Relaxed structures from a DFT study of these cases:
- tetrakis(dimethylamido)titanium adsorbed on a full inhibitor layer of aniline (bound by aniline + OH* → C6H6N* + H2O; 2.7 per nm²) on amorphous TiO2 with 4.1 OH per nm²
- the reaction O-H* + Ti(NMe2)4 → O-Ti(NMe2)3* + HNMe2 (Ti(NMe2)4 = tetrakis(dimethylamido)titanium) at a full inhibitor layer of aniline (bound by aniline + OH* → C6H6N* + H2O; 2.7 per nm²) on amorphous TiO2 with 4.1 OH per nm²
- the reaction [C6H5N]H* + Ti(NMe2)4 → [C6H5N]Ti(NMe2)3* + HNMe2 (Ti(NMe2)4 = tetrakis(dimethylamido)titanium) at a full inhibitor layer of aniline (bound by aniline + OH* → C6H6N* + H2O; 2.7 per nm²) on amorphous TiO2 with 4.1 OH per nm²
- tetrakis(dimethylamido)titanium adsorbed on a full inhibitor layer of aniline (bound by aniline + OH* → C6H6N* + H2O; 2.7 per nm²), less one molecule per cell, on amorphous TiO2 with 4.1 OH per nm²
- the reaction O-H* + Ti(NMe2)4 → O-Ti(NMe2)3* + HNMe2 (Ti(NMe2)4 = tetrakis(dimethylamido)titanium) at a full inhibitor layer of aniline (bound by aniline + OH* → C6H6N* + H2O; 2.7 per nm²), less one molecule per cell, on amorphous TiO2 with 4.1 OH per nm²
- the reaction [C6H6N]* + Ti(NMe2)4 → NMe2* + [C6H6N]Ti(NMe2)3 (Ti(NMe2)4 = tetrakis(dimethylamido)titanium) at a full inhibitor layer of aniline (bound by aniline + OH* → C6H6N* + H2O; 2.7 per nm²), less one molecule per cell, on amorphous TiO2 with 4.1 OH per nm²

They can include metastable forms and reference structures, such as a clean host or a free molecule. Learned potentials proposed many of the starting structures, and made any amorphous part.

A slab (C14H21N3O72Ti36), relaxed in r2SCAN+rVV10 with the first 47 atoms held:
146
Lattice="13 0 0 -6.5 11.2583 0 0 0 30" pbc="T T F"
O 7.145 3.862 6
O -3.152 5.491 6.403
O 4.19 3.112 6.476
O 3.922 0.177 6.751
Ti 8.773 4.061 6.781
O -2.293 8.465 6.923
O 9.6 2.466 7.042
Ti 5.65 3.967 7.07
Ti -2.344 6.75 7.475
Ti 3.905 1.723 7.724
O 5.365 5.664 7.66
Ti -2.189 10.043 7.885
O -0.652 6.258 7.987
Ti 9.406 1.253 8.396
O 8.118 4.448 8.43
O 4.618 8.38 8.356
O 4.009 11.092 8.418
O 5.609 2.754 8.466
O 7.615 0.843 8.588
O 2.293 1.978 8.579
O -0.467 9.516 8.633
O -3.709 9.711 8.83
Ti 5.281 6.845 9.042
O 4.681 0.531 9.054
O -3.212 6.684 9.059
O 7.301 7.459 9.077
O 1.489 4.777 9.332
O 6.505 10.214 9.357
Ti 4.756 9.804 9.48
Ti 6.247 1.338 9.596
Ti 8.244 5.801 9.605
Ti 0.101 5.889 9.558
Ti -5.105 9.102 9.731
O 9.809 2.031 9.945
O 3.756 6.204 9.909
Ti 1.299 1.832 10.098
Ti 0.307 9.35 10.187
O 2.165 9.78 10.227
O -0.526 1.768 10.281
O 6.402 5.481 10.282
O 0.693 7.411 10.531
Ti 2.87 4.807 10.566
O -1.097 5.112 10.661
O 4.293 3.589 10.766
O 5.373 8.192 10.752
O -0.17 11.157 10.923
O 1.778 0.325 10.963
O 6.783 2.573 11.075
Ti 10.99 1.426 11.2
O 8.91 5.043 11.158
O 1.805 3.091 11.326
O -1.392 8.985 11.253
O 4.388 10.731 11.276
Ti 5.804 4.259 11.444
O -4.38 8.747 11.42
Ti -2.447 4.953 11.844
Ti 2.666 10.127 11.958
O 1.953 5.51 12.108
O 8.769 0.72 12.171
O 10.702 3.049 12.162
O 4.671 5.597 12.34
Ti 1.506 7.298 12.298
O 3.122 8.139 12.339
Ti -2.828 8.575 12.329
Ti 5.059 7.515 12.368
O 0.932 9.358 12.441
O -2.429 6.764 12.534
Ti -0.765 10.422 12.613
Ti 2.137 0.079 12.729
Ti 7.448 1.836 12.677
O -2.708 10.618 12.715
O 6.787 6.973 12.997
O 11.942 1.184 13.129
Ti 1.858 3.415 13.195
O 6.291 3.892 13.331
O 6.241 0.739 13.465
O 2.154 1.661 13.547
O 5.448 8.955 13.517
O -5.587 10.324 13.618
O -2.199 4.754 13.799
Ti -1.475 2.997 13.898
O 0.516 6.929 13.865
O -1.216 9.12 13.899
O 0.249 3.663 13.957
H 0.278 5.998 14.004
O 3.472 10.46 14.031
Ti 5.443 10.8 13.958
O 8.359 2.629 14.111
O -3.807 8.16 14.059
Ti 7.286 8.32 14.055
O 3.224 4.016 14.24
Ti 4.727 4.984 14.164
Ti -2.913 6.443 14.437
O 4.237 6.708 14.584
H 7.073 0.352 14.938
Ti 7.442 4.201 15.039
O 8.554 5.584 15.013
Ti -0.419 8.346 15.326
O 10.738 2.412 15.4
O 7.848 0.329 15.532
H 0.729 1.965 15.507
O 1.377 8.846 15.535
O 5.872 4.895 15.635
O -1.657 6.899 15.578
Ti 2.697 10.033 15.635
O 6.702 7.91 15.725
Ti 9.001 1.881 15.779
N 5.863 10.955 15.806
H -2.928 9.397 15.892
Ti 4.972 7.423 16.118
H 5.473 10.093 16.202
C 0.953 1.434 16.419
O 4.02 8.94 16.374
O 8.077 3.196 16.514
C 0.298 0.227 16.686
N -1.003 9.443 16.75
C -2.418 9.771 16.78
H -2.562 10.859 16.826
O 9.734 0.335 16.861
H 10.689 0.38 17.01
H 2.398 2.868 17.072
C 1.888 1.94 17.306
H -2.905 9.334 17.661
N 4.546 6.549 17.777
H 0.753 9.711 17.865
C -0.301 9.989 17.886
C -5.906 10.807 17.881
H -0.37 11.086 17.902
H 6.997 5.528 17.957
H 3.646 6.915 18.08
H 6.597 9.866 18.095
C 2.18 1.263 18.487
C 6.266 5.038 18.589
C 4.942 5.496 18.59
C 1.521 0.07 18.769
H -0.732 9.617 18.826
H 2.918 1.661 19.171
H 7.665 3.626 19.361
C 6.64 3.974 19.392
C 4.019 4.874 19.445
H 2.991 5.223 19.459
H -4.761 10.79 19.684
C 5.718 3.355 20.231
C 4.408 3.822 20.259
H 6.019 2.529 20.864
H 3.68 3.366 20.921

A molecule (C12H24N4Ti), relaxed in r2SCAN+rVV10:
41
C12H24N4Ti
N 0.286 -0.883 -1.082
C -0.652 -1.897 -1.139
C -0.557 -2.934 -2.084
C -1.501 -3.947 -2.134
C -2.573 -3.965 -1.248
C -2.68 -2.945 -0.308
C -1.741 -1.928 -0.249
H 0.985 -1.008 -1.808
H 0.274 -2.933 -2.783
H -1.398 -4.731 -2.875
H -3.309 -4.758 -1.288
H -3.51 -2.939 0.39
H -1.846 -1.13 0.479
Ti 0.542 0.679 0.096
C -2.007 1.681 -0.537
N -1.152 1.357 0.59
C -1.804 1.524 1.864
H -2.315 2.736 -0.516
H -1.483 1.504 -1.482
H -2.916 1.063 -0.545
H -1.121 1.263 2.672
H -2.699 0.888 1.944
H -2.133 2.562 2.012
C 2.586 0.794 2.337
N 1.437 0.198 1.701
C 1.01 -1.029 2.341
H 2.878 1.706 1.816
H 3.446 0.108 2.346
H 2.371 1.055 3.383
H 0.726 -0.854 3.389
H 0.144 -1.458 1.828
H 1.804 -1.789 2.333
C 1.287 3.345 -1.246
N 1.55 1.996 -0.813
C 2.838 1.491 -1.24
H 0.307 3.668 -0.894
H 2.037 4.045 -0.853
H 1.306 3.429 -2.342
H 2.996 0.47 -0.868
H 2.927 1.463 -2.335
H 3.664 2.104 -0.851
